Relaxed structures from a DFT study of gaseous AsHEt; name: ethylhydridoarsenic

They can include metastable forms and fragments. An ion may have rearranged or come apart. Learned potentials proposed many of the starting structures.

The neutral form of AsHEt (1 As, 2 C and 6 H atoms, doublet), relaxed in ωB97X-D3(BJ):
9
pbc="F F F"
As 0.337 0.578 -1.822
H 0.896 1.995 -1.784
C -0.418 -0.933 0.528
C 0.175 0.416 0.131
H -1.414 -1.067 0.098
H 0.207 -1.758 0.175
H -0.508 -1.023 1.614
H 1.169 0.552 0.567
H -0.445 1.241 0.492

The cation of AsHEt (1 As, 2 C and 6 H atoms, charge +1, singlet), relaxed in ωB97X-D3(BJ):
9
pbc="F F F"
As -0.453 1.472 -0.445
H -1.845 1.024 -0.037
C 0.392 -0.294 0.654
C 0.149 -0.309 -0.854
H 0.132 0.75 1.168
H -0.262 -0.958 1.215
H 1.444 -0.342 0.931
H 1.052 -0.33 -1.454
H -0.609 -1.012 -1.178

The anion of AsHEt (1 As, 2 C and 6 H atoms, charge -1, singlet), relaxed in ωB97X-D3(BJ):
9
pbc="F F F"
As -1.459 1.349 -0.608
H -2.309 0.577 0.416
C 0.763 -0.245 0.593
C -0.037 -0.06 -0.696
H 1.222 0.702 0.893
H 0.101 -0.549 1.411
H 1.557 -1.004 0.497
H 0.635 0.248 -1.506
H -0.473 -1.018 -1.001
